Relaxed surfaces of NC2Zr6 (C2/m)

Miller indices refer to the conventional cell with roughly a = 5.7 Å, b = 9.9 Å, c = 5.6 Å, beta = 109.8°. A slab's termination, or an adsorbate's site, needn't be the most stable one. Unless it was free, the lattice is the bulk crystal's, which may come from another functional.

A (001) slab (6 C, 3 N and 18 Zr atoms), relaxed in r2SCAN:
27
Lattice="5.7384 0 0 2.8692 4.9723 0 0 0 28.2" pbc="T T F"
Zr 5.734 0 7.53
Zr 2.888 1.644 7.53
Zr 5.757 3.329 7.53
N 3.838 0 8.742
C 0.967 1.658 8.737
C 3.836 3.314 8.737
Zr 1.934 0 10.011
Zr 4.788 1.649 10.015
Zr 1.919 3.323 10.015
Zr 0.979 1.647 12.848
Zr 3.849 3.325 12.848
Zr 3.83 0 12.852
N 1.93 0 14.1
C 4.799 1.66 14.1
C 1.93 3.313 14.1
Zr 0.03 0 15.348
Zr 2.88 1.647 15.352
Zr 5.75 3.325 15.352
Zr 1.926 0 18.189
Zr 4.81 1.649 18.185
Zr 1.941 3.323 18.185
N 0.022 0 19.458
C 2.893 1.658 19.463
C 5.762 3.314 19.463
Zr 3.864 0 20.67
Zr 0.972 1.644 20.67
Zr 3.841 3.329 20.67

A (131) slab (10 C, 5 N and 30 Zr atoms), relaxed in r2SCAN:
45
Lattice="7.365 0 0 -2.8804 8.8714 0 0 0 24.4573" pbc="T T F"
C 2.293 0.71 7.492
N 3.785 3.656 7.524
C -2.09 6.606 7.494
Zr 4.396 1.509 7.664
Zr 1.668 2.886 7.7
Zr 5.882 4.438 7.664
Zr 3.151 5.814 7.704
Zr 0.028 7.401 7.672
Zr -2.722 8.791 7.672
Zr 2.296 0.69 9.856
C 4.48 1.448 9.908
Zr 6.635 2.219 9.926
Zr 3.787 3.655 9.871
C -1.392 4.412 9.91
Zr 0.763 5.191 9.913
Zr -2.076 6.619 9.859
N 0.094 7.369 9.909
Zr 2.24 8.126 9.917
Zr 4.571 1.421 12.173
N -0.651 2.18 12.229
Zr -1.302 4.351 12.171
C 0.844 5.137 12.228
Zr 0.182 7.325 12.157
C 2.337 8.094 12.229
Zr -0.001 0.008 12.287
Zr 1.491 2.939 12.284
Zr 3 5.906 12.301
Zr -0.573 2.141 14.531
C 1.582 2.911 14.549
Zr 0.942 5.105 14.54
N 3.088 5.862 14.548
Zr 2.419 8.04 14.544
C -2.791 8.819 14.548
Zr 2.275 0.704 14.586
Zr 3.766 3.67 14.601
Zr -2.107 6.612 14.599
Zr 4.394 1.473 16.758
Zr 1.667 2.851 16.793
Zr 5.904 4.44 16.785
Zr 3.154 5.83 16.785
Zr 0.031 7.417 16.754
Zr -2.7 8.793 16.793
N 2.278 0.704 16.933
C 3.77 3.65 16.966
C -2.093 6.625 16.963

A (10-1) slab (10 C, 5 N and 30 Zr atoms), relaxed in r2SCAN:
45
Lattice="6.5795 0 0 0 9.9445 0 0 0 24.4447" pbc="T T F"
C 1.616 1.672 7.494
N 1.609 4.972 7.522
C 1.616 8.273 7.494
Zr 0.092 0 7.67
Zr 3.165 0 7.676
Zr 0.088 3.329 7.663
Zr 3.15 3.332 7.699
Zr 0.088 6.616 7.663
Zr 3.15 6.612 7.699
N 0.005 0 9.901
Zr 5.014 1.644 9.913
Zr 1.607 1.651 9.859
C 6.573 3.312 9.908
Zr 1.597 4.972 9.869
Zr 4.988 4.972 9.919
C 6.573 6.632 9.908
Zr 1.607 8.294 9.859
Zr 5.014 8.301 9.913
Zr 6.483 0 12.151
C 4.908 1.659 12.222
Zr 6.474 3.328 12.17
N 4.908 4.972 12.222
Zr 6.474 6.617 12.17
C 4.908 8.285 12.222
Zr 3.332 0 12.294
Zr 3.342 3.328 12.275
Zr 3.342 6.617 12.275
N 3.231 0 14.544
Zr 4.801 1.644 14.532
C 3.242 3.312 14.537
Zr 4.827 4.972 14.526
C 3.242 6.632 14.537
Zr 4.801 8.301 14.532
Zr 1.629 1.651 14.586
Zr 1.638 4.972 14.576
Zr 1.629 8.294 14.586
Zr 0.086 3.332 16.746
Zr 0.086 6.612 16.746
Zr 0.07 0 16.769
Zr 3.144 0 16.774
Zr 3.147 3.329 16.781
Zr 3.147 6.616 16.781
N 1.627 4.972 16.923
C 1.619 1.672 16.951
C 1.619 8.273 16.951
